Relaxed structures: P63/mmc Ti(10-10) on I4/mmm Mn2Au(110)

3 cells of Ti(10-10) on 2 of Mn2Au(110), with [0001] along [1-10]; the film is strained by +0.8% and −3.8% in the plane and +2.1% along its normal. The learned potential PET-MAD placed the film on the substrate, for up to three pairs of terminations. DFT then relaxed up to 6 Å on each side of the interface, with the rest of the substrate held and the rest of the film rigid, and the same atoms of each slab alone.

The interface (Au10Mn20Ti30), relaxed in r2SCAN+rVV10:
60
Lattice="4.6756 0 0 0 8.4534 0 0 0 35.84" pbc="T T F"
Au 0 0 6.805
Mn 2.338 1.426 6.805
Mn 0 2.801 6.805
Au 2.338 4.227 6.805
Mn 0 5.653 6.805
Mn 2.338 7.027 6.805
Au 2.338 0 9.143
Mn 0 1.426 9.143
Mn 2.338 2.801 9.143
Au 0 4.227 9.143
Mn 2.338 5.653 9.143
Mn 0 7.027 9.143
Au 0 0 11.481
Mn 2.338 1.426 11.481
Mn 0 2.801 11.481
Au 2.338 4.227 11.481
Mn 0 5.653 11.481
Mn 2.338 7.027 11.481
Au 2.306 0 13.746
Mn 2.31 2.8 13.761
Mn 2.31 5.653 13.761
Mn 4.652 1.411 13.886
Au 4.651 4.227 13.88
Mn 4.652 7.044 13.887
Mn 2.316 1.413 16.014
Mn 2.312 7.038 16.011
Au 2.354 4.226 16.084
Mn 0.068 2.803 16.277
Mn 0.067 5.653 16.282
Au 0.025 0.002 16.419
Ti 2.79 2.79 18.336
Ti 2.787 5.645 18.337
Ti 2.78 8.438 18.352
Ti 0.53 1.429 18.923
Ti 0.534 7.009 18.931
Ti 0.515 4.222 18.961
Ti 2.906 1.394 20.711
Ti 2.881 4.211 20.707
Ti 2.916 7.024 20.716
Ti 0.569 8.441 21.544
Ti 0.562 2.805 21.555
Ti 0.563 5.621 21.563
Ti 2.9 2.797 23.214
Ti 2.9 5.615 23.214
Ti 2.9 8.433 23.214
Ti 0.565 1.396 24.195
Ti 0.565 4.214 24.195
Ti 0.565 7.032 24.195
Ti 2.894 1.387 25.78
Ti 2.894 4.205 25.78
Ti 2.894 7.023 25.78
Ti 0.561 2.801 26.778
Ti 0.561 5.619 26.778
Ti 0.561 8.437 26.778
Ti 2.898 2.787 28.275
Ti 2.898 5.605 28.275
Ti 2.898 8.422 28.275
Ti 0.559 1.387 29.224
Ti 0.559 4.205 29.224
Ti 0.559 7.023 29.224

The strained slab of P63/mmc Ti(10-10) alone (Ti30), relaxed in r2SCAN+rVV10:
30
Lattice="4.6756 0 0 0 8.4534 0 0 0 25.6" pbc="T T F"
Ti 2.895 2.807 7.262
Ti 2.892 5.623 7.267
Ti 2.892 8.444 7.268
Ti 0.557 1.397 8.206
Ti 0.558 4.214 8.206
Ti 0.558 7.032 8.206
Ti 2.895 1.4 9.71
Ti 2.895 4.218 9.71
Ti 2.896 7.035 9.71
Ti 0.558 2.811 10.743
Ti 0.558 5.627 10.744
Ti 0.558 8.446 10.744
Ti 2.899 2.807 12.314
Ti 2.899 5.625 12.314
Ti 2.899 8.442 12.314
Ti 0.563 1.406 13.295
Ti 0.563 4.223 13.295
Ti 0.563 7.041 13.295
Ti 2.893 1.397 14.881
Ti 2.893 4.214 14.881
Ti 2.893 7.032 14.881
Ti 0.559 2.81 15.879
Ti 0.559 5.628 15.879
Ti 0.559 8.446 15.879
Ti 2.897 2.796 17.376
Ti 2.897 5.614 17.376
Ti 2.897 8.432 17.376
Ti 0.557 1.396 18.325
Ti 0.557 4.214 18.325
Ti 0.557 7.032 18.325
